Relaxed structures: Sn3Ta on amorphous HfO2

The learned potential PET-MAD made the oxide and the electrode by melting and quenching. DFT then relaxed the atoms toward forces of 0.1 eV/Å.

A periodic stack of oxide and electrode (Hf42O84Sn37Ta12), relaxed in r2SCAN:
175
Lattice="10.5 0 0 0 10.5 0 0 0 27.6009" pbc="T T T"
O 8.658 2.601 0.1
Hf 3.804 5.274 0.165
Hf 5.203 10.278 0.264
O 6.666 8.808 0.818
O 1.138 1.897 0.864
Hf 6.818 6.656 0.88
O 10.432 7.213 1.162
O 5.539 5.205 1.415
O 8.799 0.275 1.517
O 0.266 4.278 1.52
O 3.203 6.637 1.739
O 1.511 9.673 1.718
O 3.288 4.128 1.81
O 4.298 9.223 1.754
O 5.783 0.814 2.031
Hf 9.989 9.09 2.016
O 8.258 6.046 2.282
Hf 1.738 3.056 2.472
Hf 10.239 5.781 2.734
O 6.002 7.185 2.827
Hf 2.815 8.433 2.769
Hf 6.345 9.313 2.891
O 8.281 8.443 2.989
Hf 4.543 5.554 3.11
Hf 8.797 1.478 3.218
O 2.788 1.521 3.361
O 0.213 2.142 3.464
O 0.693 7.527 3.461
Hf 4.732 1.551 3.598
O 7.995 3.154 3.709
O 10.036 10.189 3.768
O 4.825 3.609 3.938
O 1.379 4.629 3.916
O 7.38 0.29 4.114
O 4.77 10.05 4.13
Hf 7.651 6.841 4.238
O 3.662 7.131 4.204
O 9.177 5.451 4.511
O 2.066 9.46 4.526
Hf 1.059 0.812 4.84
O 5.798 5.779 5.036
O 6.695 8.57 5.027
O 9.333 1.52 5.425
Hf 0.767 8.126 5.416
Hf 8.902 3.588 5.502
O 9.212 7.914 5.469
Hf 8.675 9.895 5.511
O 5.226 1.648 5.64
O 1.889 2.353 5.811
Hf 5.43 3.738 5.913
Hf 1.709 4.308 5.862
Hf 5.564 10.024 5.983
Hf 4.016 6.859 6.129
O 0.204 9.935 6.246
O 1.964 6.748 6.273
O 3.701 4.782 6.358
O 7.288 3.849 6.51
O 10.451 4.244 6.622
O 4.345 8.725 6.748
O 7.34 10.184 7.015
Sn 6.051 6.778 8.792
Sn 7.711 9.367 9.03
Sn 5.199 3.395 9.096
Sn 0.148 9.819 9.083
Sn 10.306 6.728 9.32
Sn 1.71 2.218 9.416
Sn 3.186 9.965 10.209
Sn 6.104 0.878 10.275
Sn 10.012 3.968 10.374
Sn 7.222 4.81 10.626
Sn 2.416 6.506 10.766
Sn 5.227 7.969 11.226
Sn 9.68 1.057 11.293
Sn 3.342 3.741 11.371
Sn 10.332 8.286 11.824
Sn 1.865 1.041 12.509
Ta 4.738 0.228 12.78
Sn 7.802 6.815 12.932
Sn 6.474 2.784 12.974
Ta 2.906 8.397 13.03
Sn 7.772 10.364 13.177
Sn 9.571 4.405 13.282
Sn 1.757 5.534 13.719
Ta 5.552 8.412 14.057
Ta 3.742 2.748 14.21
Sn 4.959 5.667 14.247
Sn 0.557 8.931 14.645
Ta 3.137 10.395 14.906
Ta 8.444 2.445 15.113
Ta 5.96 0.764 15.156
Sn 0.988 2.631 15.381
Ta 2.947 7.452 15.584
Ta 5.937 3.532 15.792
Sn 8.17 5.317 16.224
Ta 3.086 4.591 16.28
Sn 9.447 0.114 16.375
Sn 7.445 8.487 16.433
Sn 0.323 6.555 16.69
Ta 3.891 1.817 16.892
Ta 5.433 6.459 17.101
Sn 4.719 9.311 17.07
Sn 1.795 10.303 17.588
Sn 6.925 1.534 17.778
Sn 9.307 3.254 17.973
Sn 1.859 3.177 18.484
Sn 5.201 3.938 18.488
Sn 2.939 6.469 18.529
Sn 0.634 8.113 19.13
Sn 6.103 6.766 19.797
O 5.515 1.083 20.501
O 8.39 10.126 20.795
Hf 4.257 2.513 20.864
O 5.994 8.455 21.076
O 0.112 4.786 21.201
O 7.59 6.277 21.348
O 2.946 4.116 21.453
O 5.026 6.185 21.517
Hf 6.579 10.316 21.537
Hf 1.16 3.141 21.557
O 2.771 1.52 21.75
Hf 10.069 10.075 21.763
O 10.376 1.579 21.96
O 1.551 9.478 22.118
O 5.339 3.513 22.307
Hf 9.239 5.61 22.285
O 9.84 7.997 22.506
Hf 6.348 7.27 22.768
Hf 3.979 5.137 22.856
O 7.266 1.158 22.955
O 8.652 3.757 22.951
O 5.002 10.442 23.121
Hf 3.048 0.019 23.161
O 2.242 6.021 23.328
Hf 1.289 7.774 23.264
O 7.12 9.059 23.442
Hf 6.857 3.01 23.484
O 1.016 3.205 23.577
O 9.691 10.385 23.724
O 7.937 6.616 23.949
O 10.358 5.867 24.013
O 3 8.617 24.019
Hf 9.879 1.965 24.102
O 4.93 6.699 24.105
O 3.441 4.017 24.483
Hf 8.931 8.491 24.483
Hf 6.456 0.195 24.765
O 2.608 1.015 24.767
O 5.503 2.084 24.92
Hf 1.438 4.765 24.907
O 7.036 4.292 25.034
O 0.477 8.32 24.954
O 8.05 1.859 25.165
O 9.909 3.661 25.392
Hf 8.756 5.465 25.539
Hf 3.944 7.808 25.673
O 8.013 9.763 25.743
Hf 3.64 2.441 25.777
O 5.131 9.486 25.899
O 0.054 1.267 26.185
O 2.556 6.273 26.228
O 9.036 7.356 26.216
O 2.052 3.553 26.554
O 0.19 5.455 26.634
Hf 6.861 3.174 26.692
O 2.373 8.787 26.828
Hf 0.599 7.479 26.877
O 6.619 1.02 27.031
O 4.885 3.621 27.024
Hf 8.767 0.572 27.094
O 5.076 6.779 27.078
O 3.541 0.915 27.332
Hf 0.08 3.298 27.338
O 7.657 5.133 27.264
Hf 1.609 0.113 27.45
O 10.262 9.503 27.482

A periodic stack of oxide and electrode (Hf42O84Sn37Ta12), relaxed in r2SCAN:
175
Lattice="10.5 0 0 0 10.5 0 0 0 27.2342" pbc="T T T"
O 9.95 2.021 0.241
Hf 5.947 3.338 0.172
O 7.395 9.082 0.172
O 9.977 7.989 0.304
Hf 8.327 0.526 0.378
O 4.722 1.565 0.447
Hf 3.059 7.662 0.841
O 4.419 9.293 0.861
O 2.087 1.138 0.996
O 1.603 6.006 0.966
O 7.486 2.228 1.077
O 4.199 3.982 1.246
O 9.808 10.389 1.614
O 7.47 7.109 1.841
Hf 6.117 8.681 1.796
O 4.676 6.984 1.877
Hf 0.323 1.77 2.037
Hf 3.503 2.231 2.026
O 6.546 4.375 2.018
O 1.952 8.675 2.085
O 9.897 3.733 2.196
O 7.125 10.391 2.219
Hf 10.479 8.57 2.274
Hf 0.789 5.093 2.692
O 1.785 3.16 2.78
Hf 4.815 5.202 2.775
O 9.908 6.6 2.769
Hf 7.972 3.288 2.902
O 3.901 0.766 3.437
O 2.823 5.564 3.462
O 1.016 0.575 3.589
O 9.27 1.687 3.63
O 4.263 3.277 3.714
Hf 8.015 6.835 3.84
O 8.986 8.822 3.805
O 6.386 8.385 3.924
O 6.774 2.065 4.021
Hf 7.852 0.155 4.101
O 8.432 4.817 4.203
O 0.951 8.298 4.265
O 5.937 5.668 4.419
Hf 2.474 10.006 4.504
O 3.549 8.207 4.739
O 0.852 5.096 4.824
Hf 5.032 1.608 5.012
Hf 2.765 3.848 4.996
Hf 2.139 6.791 5.217
Hf 0.112 1.396 5.375
O 6.403 0.063 5.47
O 1.977 2.205 5.559
Hf 5.281 8.82 5.614
O 8.925 6.976 5.657
Hf 10.127 8.684 5.765
O 3.971 10.472 5.843
O 9.13 10.495 5.755
O 1.134 10.192 6.028
O 4.664 3.262 6.121
Hf 9.158 4.818 6.141
O 3.324 5.46 6.145
O 9.794 2.992 6.225
Hf 5.515 5.225 6.344
O 5.523 7.21 6.667
O 1.03 7.474 6.683
O 7.348 4.699 6.829
Sn 0.322 6.118 8.484
Sn 4.226 0.554 8.977
Sn 6.203 8.864 9.061
Sn 1.87 9.356 9.26
Sn 4.527 6.194 9.385
Sn 9.25 8.623 9.546
Sn 7.761 1.108 9.847
Sn 5.737 3.403 9.799
Sn 8.202 5.017 10.036
Ta 1.982 6.833 10.626
Sn 0.604 4.102 10.759
Sn 0.013 1.011 11.004
Ta 4.064 8.634 11.283
Ta 6.809 7.262 11.398
Sn 3.086 0.799 11.727
Ta 9.865 6.709 11.761
Sn 6.008 10.385 12.211
Sn 4.367 5.836 12.274
Ta 0.967 8.938 12.276
Sn 7.851 2.122 12.773
Ta 1.594 5.526 13.113
Sn 8.597 8.779 13.112
Sn 7.215 5.006 13.2
Sn 3.543 3.2 13.361
Sn 0.508 3.045 13.682
Ta 5.947 8.037 13.91
Sn 3.135 8.113 13.975
Ta 9.952 0.504 14.183
Sn 9.637 5.468 14.767
Ta 0.461 7.924 14.807
Ta 7.253 0.194 14.938
Sn 2.102 0.373 15.031
Sn 5.586 2.525 15.428
Sn 2.348 5.589 15.886
Sn 5.902 5.847 15.851
Sn 4.777 9.687 16.128
Sn 8.038 8.099 16.217
Sn 9.029 2.214 16.332
Ta 10.311 9.953 16.712
Ta 2.282 8.382 16.898
Sn 3.187 2.856 17.169
Sn 8.325 4.868 17.552
Sn 7.368 0.265 17.89
Sn 10.498 7.078 17.852
Sn 3.924 6.737 18.308
Sn 2.245 0.19 18.457
Sn 5.349 4.283 18.831
Sn 9.96 1.212 18.94
Sn 1.734 4.265 19.508
O 5.159 1.659 20.707
O 1.993 2.607 20.849
O 7.236 3.215 20.829
Hf 7.329 1.096 20.903
O 6.826 9.705 20.898
O 4.824 4.522 20.955
O 4.797 7.315 20.976
Hf 3.348 1.091 21.299
O 2.171 5.349 21.319
O 1.24 0.252 21.636
O 10.316 4.127 21.637
O 7.649 6.398 21.704
Hf 8.356 4.593 21.758
Hf 0.35 2.098 21.973
O 10.252 7.293 21.973
Hf 5.502 8.813 21.989
Hf 3.915 5.996 22.093
O 3.873 9.869 22.145
O 8.946 1.365 22.317
Hf 5.542 3.157 22.258
Hf 0.853 8.995 22.49
O 6.437 1.286 22.841
Hf 0.807 5.758 22.766
O 2.267 7.462 22.767
O 3.813 2.248 22.945
O 7.41 3.664 23.285
Hf 8.453 7.366 23.283
O 4.649 4.622 23.511
O 6.835 8.704 23.53
O 9.388 5.467 23.616
O 9.669 9.086 23.577
O 1.181 2.385 23.711
O 4.584 7.213 23.807
Hf 7.846 1.619 24.19
O 2.035 4.986 24.205
O 1.538 9.552 24.262
O 7.057 6.011 24.389
Hf 3.07 3.259 24.575
Hf 2.946 8.143 24.716
O 9.431 2.805 24.814
O 0.883 7.102 24.923
Hf 8.218 4.479 25.159
Hf 5.253 5.807 25.279
O 4.445 9.567 25.328
O 8.508 7.939 25.401
O 2.643 1.462 25.548
Hf 6.424 9.048 25.473
O 6.96 2.858 25.6
Hf 10.424 8.819 25.607
O 7.312 0.343 25.668
Hf 0.513 1.925 25.73
O 9.902 0.191 25.889
O 4.518 3.969 25.901
O 1.502 3.633 26.247
O 3.286 6.637 26.157
Hf 1.156 5.562 26.252
O 9.58 5.467 26.442
O 6 7.352 26.476
O 2.148 8.972 26.617
O 6.967 5.091 26.75
Hf 3.42 0.183 26.85
Hf 8.123 6.926 27.153

A periodic stack of oxide and electrode (Hf42O84Sn37Ta12), relaxed in r2SCAN:
175
Lattice="10.5 0 0 0 10.5 0 0 0 27.243" pbc="T T T"
O 1.259 0.886 0.189
Hf 3.088 10.457 0.162
O 6.148 1.063 0.263
Hf 1.02 4.764 0.424
Hf 6.594 9.61 0.795
O 9.695 5.835 0.874
O 7.068 5.431 1.074
O 8.062 2.574 1.182
Hf 10.125 1.365 1.358
O 10.388 3.434 1.379
O 1.896 6.511 1.385
O 7.667 7.928 1.353
O 4.493 6.47 1.547
O 4.95 3.208 1.705
O 3.993 0.822 1.847
O 2.523 4.123 1.941
O 2.511 9.428 1.851
Hf 8.654 4.428 2.046
O 10.127 9.777 2.046
Hf 0.931 8.224 2.122
Hf 6.361 1.835 2.271
O 7.415 0.095 2.431
O 5.426 8.861 2.354
Hf 6.288 6.943 2.49
O 1.315 1.648 2.609
Hf 3.211 2.438 3
Hf 3.215 5.752 3.102
Hf 3.886 9.741 3.371
O 9.47 1.391 3.505
O 7.314 3.133 3.536
O 7.398 5.562 3.522
O 9.865 4.826 3.697
O 10.327 7.563 3.679
O 2.497 7.933 3.658
Hf 8.81 9.755 3.743
O 5.189 1.252 3.899
O 7.717 8.116 4.038
O 4.934 6.537 4.101
O 4.21 4 4.157
O 2.763 0.556 4.359
Hf 0.84 1.162 4.524
O 1.921 5.611 4.695
O 1.932 3.027 4.762
Hf 8.693 6.495 4.802
O 0.09 9.807 4.878
Hf 8.351 2.305 5.099
Hf 6.362 4.602 5.2
O 7.633 0.396 5.256
O 4.931 9.331 5.268
Hf 0.325 4.396 5.408
Hf 1.339 7.601 5.357
O 8.44 4.385 5.702
Hf 5.562 0.819 5.797
O 10.242 2.418 5.798
O 6.525 2.678 5.998
O 10.344 6.354 6.044
O 6.932 6.463 5.951
Hf 4.981 7.382 5.981
Hf 3.387 3.729 6.118
O 3.064 7.395 6.321
O 4.065 1.964 6.511
O 4.803 5.113 6.454
O 1.662 4.22 7.224
Sn 1.171 9.603 7.713
Sn 9.33 0.493 8.503
Sn 5.401 8.486 8.818
Sn 8.578 8.14 8.903
Sn 6.345 1.043 9.12
Ta 1.21 4.273 9.095
Sn 8.965 5.034 9.055
Sn 0.936 7.097 9.365
Sn 3.119 10.157 9.72
Sn 3.534 2.682 9.956
Sn 6.442 3.933 10.104
Sn 0.042 1.981 10.578
Ta 0.396 9.399 10.819
Sn 7.043 9.552 11.147
Sn 2.931 5.586 11.201
Sn 5.743 6.726 11.163
Ta 9.116 7.277 11.651
Sn 0.014 4.675 11.884
Sn 2.119 0.43 12.417
Sn 8.031 2.034 12.417
Sn 4.427 3.617 12.709
Sn 1.363 7.482 12.773
Ta 7.281 4.906 13.019
Sn 9.431 9.807 13.158
Ta 7.206 7.894 13.542
Sn 5.614 10.463 13.724
Ta 9.523 5.994 14.258
Sn 4.474 6.71 14.282
Sn 1.608 3.992 14.505
Ta 3.339 1.647 14.593
Ta 6.27 2.667 14.664
Sn 9.014 3.364 15.151
Ta 8.145 0.593 15.3
Sn 3.121 9.399 15.387
Sn 0.619 0.852 15.458
Ta 6.923 5.619 15.57
Sn 1.351 6.806 15.786
Ta 5.87 8.62 16.002
Sn 8.774 8.165 16.084
Ta 5.159 0.902 16.48
Sn 4.43 3.96 16.495
Sn 9.255 5.476 17.423
Sn 7.196 2.821 17.569
Sn 2.672 1.832 17.797
Sn 0.979 9.058 17.869
Sn 5.657 6.48 18.023
Sn 7.37 10.022 18.068
Sn 9.835 1.205 18.198
Sn 3.964 9.171 18.255
O 4.279 4.613 20.742
O 1.354 6.902 20.699
O 4.292 8.271 20.732
O 1.229 10.359 20.923
O 1.593 3.227 21.039
O 9.737 4.9 21.142
O 6.878 6.525 21.053
O 6.758 2.953 21.287
Hf 1.189 5.086 21.54
Hf 4.721 6.406 21.514
O 9.378 8.574 21.543
Hf 7.892 4.793 21.69
Hf 0.876 8.528 21.653
Hf 0.909 1.558 21.838
O 6.622 10.151 21.87
Hf 4.859 3.233 22.026
O 3.949 1.224 22.088
O 9.474 1.468 22.134
Hf 7.552 8.254 22.06
Hf 4.518 9.682 22.139
Hf 7.551 1.546 22.708
O 3.024 5.933 22.706
O 5.802 4.961 22.885
O 5.42 7.828 22.944
O 2.583 9.159 22.929
O 8.31 6.125 23.274
O 8.107 3.52 23.382
O 0.795 4.88 23.544
O 0.5 7.729 23.575
O 1.703 1.713 23.673
O 5.764 2.135 23.664
O 3.649 3.521 23.899
O 7.603 8.699 23.976
Hf 3.861 1.436 24.244
O 4.882 10.076 24.189
Hf 7.006 4.775 24.545
Hf 2.628 5.158 24.53
Hf 10.024 6.176 24.534
O 7.929 0.858 24.655
Hf 1.794 8.794 24.776
Hf 5.585 8.296 24.919
O 0.165 10.146 24.943
O 3.547 7.395 25.095
O 2.637 0.096 25.362
Hf 8.79 9.573 25.37
Hf 0.931 1.639 25.576
O 6.319 6.402 25.6
O 8.695 5.131 25.704
O 1.214 6.09 25.865
O 9.467 7.681 25.867
O 1.511 3.537 26.097
O 6.411 3.482 26.054
O 3.845 1.929 26.349
O 7.069 8.677 26.312
Hf 7.731 1.865 26.422
O 9.703 2.122 26.402
O 3.644 5.159 26.493
O 1.94 8.612 26.882
Hf 4.678 3.545 27.047
Hf 7.999 6.691 26.963
O 4.622 8.936 27.006
O 8.514 0.039 27.188
Hf 3.373 7.168 27.161

A periodic stack of oxide and electrode (Hf42O84Sn37Ta12), relaxed in r2SCAN:
175
Lattice="10.5 0 0 0 10.5 0 0 0 26.9141" pbc="T T T"
Hf 5.922 4.556 0.128
O 4.761 0.554 0.177
O 9.448 8.96 0.22
Hf 3.288 2.119 0.264
Hf 7.932 7.345 0.503
O 1.353 1.642 0.572
Hf 3.807 7.4 0.559
O 9.185 3.329 0.956
O 7.38 10.488 1.17
O 9.722 6.437 1.314
O 1.984 6.668 1.253
O 5.982 3.04 1.481
O 5.736 7.921 1.479
O 3.447 9.065 1.629
O 3.241 3.542 1.728
O 7.249 5.601 1.684
O 4.45 5.677 1.663
O 0.94 9.829 1.733
Hf 7.787 2.009 1.783
Hf 5.372 10.079 1.838
Hf 9.459 9.688 2.147
O 3.642 1.127 2.341
Hf 9.307 4.786 2.381
O 8.176 8.154 2.554
Hf 2.498 5.317 2.66
O 0.702 4.079 2.802
O 9.115 0.945 3
O 6.223 1.187 3.084
Hf 5.795 6.197 3.067
Hf 2.461 10.179 3.1
Hf 4.688 2.809 3.223
O 8.093 3.366 3.238
O 4.796 9.709 3.786
O 3.84 6.498 3.968
O 1.284 1.064 4.13
O 5.929 4.425 4.052
O 10.143 9.099 4.054
O 3.089 3.983 4.241
O 8.858 5.621 4.304
O 1.296 6.066 4.305
Hf 1.23 2.998 4.459
O 6.314 7.406 4.627
Hf 8.247 8.003 4.572
O 2.49 8.993 4.822
O 4.551 1.901 4.975
O 7.804 9.874 5.003
Hf 5.939 0.539 5.124
Hf 9.376 0.812 5.058
O 9.834 2.844 5.103
Hf 7.683 3.813 5.188
Hf 4.468 8.267 5.314
O 7.544 1.843 5.516
Hf 2.831 5.645 5.727
Hf 0.712 8.666 5.774
Hf 10.345 5.631 5.909
O 9.491 7.526 6.06
O 1.346 4.204 6.161
O 5.275 9.648 6.385
O 0.01 10.356 6.413
O 4.028 6.895 6.631
O 1.351 6.861 6.668
O 8.714 4.72 6.773
Sn 5.527 4.066 7.622
Sn 8.347 1.615 8.52
Sn 5.326 1.303 8.76
Ta 8.708 4.412 8.753
Sn 6.498 9.064 9.315
Sn 1.022 4.125 9.358
Sn 6.441 5.997 9.742
Sn 10.271 9.993 9.78
Sn 3.009 6.411 9.913
Sn 10.053 6.754 9.901
Ta 3.917 3.582 9.958
Sn 2.373 1.072 10.326
Ta 6.704 3.269 10.603
Sn 3.948 9.127 10.8
Sn 9.573 2.69 11.068
Sn 7.159 0.543 11.443
Ta 5.043 4.911 12.138
Sn 2.089 4.716 12.402
Sn 4.659 2.045 12.55
Sn 0.018 9.395 12.637
Sn 6.993 7.289 12.745
Sn 10.014 6.484 12.833
Sn 3.562 7.361 13.171
Sn 0.871 2.262 13.34
Sn 7.849 3.94 13.262
Ta 2.78 10.327 13.256
Ta 5.517 9.814 13.601
Sn 8.043 0.688 14.293
Sn 5.178 4.549 14.944
Ta 1.038 7.855 14.962
Ta 0.542 0.075 15.149
Ta 8.612 5.775 15.377
Ta 9.492 2.793 15.488
Ta 3.597 9.105 15.518
Sn 6.114 7.466 15.577
Sn 0.879 4.87 15.712
Sn 3.111 1.519 15.757
Sn 9.046 8.706 16.109
Sn 5.857 0.18 16.545
Sn 7.126 3.465 16.942
Sn 3.251 6.533 16.874
Ta 8.549 0.906 17.325
Sn 1.373 9.252 17.607
Sn 0.79 1.772 17.673
Sn 4.037 3.759 17.682
Sn 10.15 6.486 17.879
Sn 6.953 6.175 18.098
Sn 4.133 9.02 18.481
Sn 7.548 9.012 18.701
O 8.548 1.551 19.304
O 0.224 9.232 20.213
Hf 10.186 0.596 20.416
O 7.877 4.324 20.716
O 3.257 4.181 20.803
O 5.663 2.312 20.866
Hf 7.621 2.414 20.9
O 0.643 5.635 20.851
Hf 0.057 7.521 21.188
O 6.1 9.414 21.164
O 5.688 6.151 21.334
O 8.568 7.615 21.398
O 8.551 0.251 21.549
O 3.245 0.639 21.514
O 9.883 2.583 21.601
O 3.1 7.698 21.585
Hf 3.936 2.584 21.745
Hf 3.844 5.801 21.816
Hf 4.212 9.39 21.76
Hf 7.52 5.8 21.96
Hf 0.554 4.297 22.238
O 0.555 0.446 22.325
Hf 7.506 9.116 22.505
O 1.983 2.769 22.869
O 7.495 2.107 22.971
O 9.506 5.317 23.049
O 0.621 7.889 22.991
O 4.502 4.006 23.219
O 2.092 5.403 23.203
Hf 9.445 1.36 23.322
Hf 2.113 0.889 23.532
O 7.28 7.297 23.501
O 6.991 4.697 23.612
O 5.649 9.221 23.636
O 3.103 9.522 23.588
O 4.411 1.468 23.708
O 4.174 6.664 23.728
Hf 2.269 7.67 23.993
O 8.572 10.118 24.078
Hf 6.121 2.855 24.258
O 9.562 3.071 24.519
O 0.448 1.009 24.824
Hf 3.259 4.694 24.845
Hf 5.78 7.301 24.826
Hf 8.643 5.058 24.894
Hf 4.671 10.407 25.097
O 6.498 0.981 25.279
O 2.737 0.554 25.627
O 2.179 6.301 25.577
O 9.192 6.935 25.652
O 1.281 8.572 25.713
O 2.092 3.373 25.827
O 4.255 8.452 25.799
O 4.639 3.3 25.907
O 7.251 3.587 25.855
Hf 7.951 10.315 25.993
O 10.411 4.851 26.115
O 4.608 5.843 26.065
O 7.014 6.065 26.078
O 6.911 8.635 26.084
Hf 0.081 2.846 26.297
Hf 0.448 6.78 26.592
Hf 0.835 10.357 26.559
O 9.451 0.97 26.84

A periodic stack of oxide and electrode (Hf42O84Sn37Ta12), relaxed in r2SCAN:
175
Lattice="10.5 0 0 0 10.5 0 0 0 27.539" pbc="T T T"
Hf 6.025 4.143 0.031
Hf 1.215 1.512 0.232
O 7.923 5.37 0.602
Hf 10.473 8.713 0.606
Hf 7.847 1.335 0.716
O 9.76 2.233 0.689
O 5.836 2.209 0.928
O 1.337 10.172 1.142
O 0.018 4.77 1.314
O 9.081 10.077 1.289
O 1.525 7.723 1.55
O 6.921 7.46 1.722
O 2.462 5.405 1.814
O 4.051 9.555 1.788
O 6.662 10.36 1.765
O 5.729 4.775 1.952
O 9.607 7.507 2.045
O 1.357 2.369 2.108
O 7.893 3.042 2.208
Hf 9.924 3.228 2.644
Hf 7.481 5.622 2.681
Hf 0.816 6.113 2.696
Hf 8.121 8.865 2.675
Hf 2.327 9.152 2.778
O 4.12 1.463 2.942
Hf 5.724 2.946 2.919
Hf 5.326 10.35 3.29
O 9.364 5.103 3.532
Hf 2.444 2.339 3.738
O 1.593 0.233 3.778
O 1.186 4.125 3.98
O 9.434 2.008 4.141
O 4.116 3.611 4.111
O 1.385 7.698 4.095
O 6.429 1.496 4.165
O 7.784 6.946 4.203
O 6.755 9.277 4.205
O 9.342 9.511 4.222
O 3.972 9.12 4.322
O 6.826 4.268 4.355
Hf 0.003 0.52 5.046
O 1.412 2.053 5.497
Hf 7.684 2.486 5.533
Hf 8.782 5.791 5.556
O 5.086 6.316 5.673
Hf 4.815 4.375 5.798
O 0.299 5.887 5.92
Hf 7.932 9.238 5.854
Hf 0.858 7.89 6.026
Hf 4.505 8.114 5.996
O 9.183 3.814 6.089
Hf 1.042 3.988 6.077
O 8.432 0.664 6.206
O 9.125 7.681 6.381
O 2.932 4.328 6.473
O 0.45 9.762 6.483
O 6.122 3.105 6.613
O 2.68 7.924 6.706
O 6.151 8.961 6.776
Sn 8.092 5.398 8.741
Sn 1.165 2.606 8.866
Sn 3.858 7.435 9.442
Sn 6.49 9.203 9.366
Sn 1.177 10.23 9.488
Sn 8.752 0.683 9.809
Sn 9.873 7.662 9.841
Sn 1.623 5.689 9.922
Sn 4.076 0.136 10.025
Sn 6.823 2.902 10.048
Sn 3.799 3.255 10.215
Sn 9.759 3.705 10.651
Sn 6.247 6.255 10.768
Ta 2.121 8.588 11.686
Sn 6.683 0.161 12.227
Ta 3.602 5.611 12.196
Ta 4.862 8.438 12.202
Sn 0.276 0.572 12.286
Ta 0.764 6.457 12.585
Sn 8.803 8.08 12.556
Ta 6.061 3.995 12.732
Ta 8.407 2.217 12.877
Sn 3.619 2.552 13.187
Sn 8.72 5.081 13.25
Sn 3.208 10.261 13.713
Ta 6.257 6.601 13.759
Ta 3.296 7.299 14.224
Ta 0.723 8.783 14.19
Sn 1.825 4.504 14.304
Sn 8.975 0.129 14.804
Ta 4.672 4.722 14.899
Sn 6.5 2.363 15.144
Sn 5.62 9.267 15.1
Sn 9.985 3.125 15.289
Sn 8.347 7.247 15.626
Sn 1.443 1.02 15.921
Sn 1.28 6.552 16.331
Ta 2.707 9.029 16.349
Ta 10.258 9.017 16.806
Sn 4.71 6.874 16.917
Sn 4.768 3.231 17.469
Sn 4.948 0.114 17.687
Sn 8.947 0.741 18.023
Sn 6.989 5.06 18.065
Sn 9.578 3.68 18.186
Sn 7.287 8.715 18.186
Sn 2.011 2.793 18.646
Sn 9.785 6.758 18.631
Sn 1.453 10.351 18.617
O 6.963 5.479 20.165
O 2.587 2.333 20.783
O 0.373 6.572 20.948
Hf 6.978 7.329 21.108
O 9.311 4.141 21.325
O 5.041 7.521 21.265
O 7.471 1.853 21.416
O 8.702 8.437 21.437
Hf 1.871 0.54 21.532
O 3.948 0.182 21.581
O 5.254 3.275 21.637
Hf 7.371 3.933 21.561
O 2.137 8.963 21.586
O 10.388 10.397 21.551
O 6.459 9.843 21.698
Hf 0.203 8.336 21.842
Hf 0.469 4.867 22.011
Hf 5.645 1.222 22.172
O 2.602 5.184 22.16
Hf 4.125 8.81 22.342
Hf 8.369 10.46 22.316
Hf 3.36 3.334 22.373
O 7.243 6.077 22.622
O 1.135 2.974 22.737
O 1.762 0.457 23.569
O 4.226 1.909 23.595
O 7.478 3.782 23.559
O 9.284 1.372 23.662
O 6.809 0.916 23.799
O 0.512 5.778 23.785
O 0.303 8.375 23.83
O 8.341 9.346 23.945
O 2.937 7.948 23.967
Hf 2.649 5.826 24.146
O 4.715 6.079 24.069
O 5.098 9.192 24.091
Hf 0.452 1.993 24.366
O 2.944 3.86 24.506
Hf 6.645 5.513 24.466
Hf 7.804 2.345 24.993
Hf 1.726 9.446 24.997
O 6.729 7.555 25.1
Hf 6.839 9.752 25.125
O 9.662 3.211 25.311
Hf 9.977 7.065 25.292
O 5.9 3.566 25.417
Hf 4.588 7.664 25.52
Hf 4.177 2.5 25.594
O 8.41 5.694 25.628
O 0.774 0.619 25.926
O 5.37 0.852 25.964
O 2.998 6.359 26.107
O 7.913 0.634 26.329
O 0.781 8.323 26.307
O 3.345 9.251 26.262
O 0.383 5.788 26.515
O 5.697 5.973 26.623
O 8.897 8.111 26.769
O 1.233 3.359 26.868
O 5.821 8.833 26.916
O 7.752 3.123 26.952
O 3.158 1.385 27.122
Hf 9.573 4.274 27.072
O 3.984 3.92 27.181
Hf 7.229 7.149 27.261
Hf 2.272 5.003 27.465
Hf 4.48 10.371 27.482
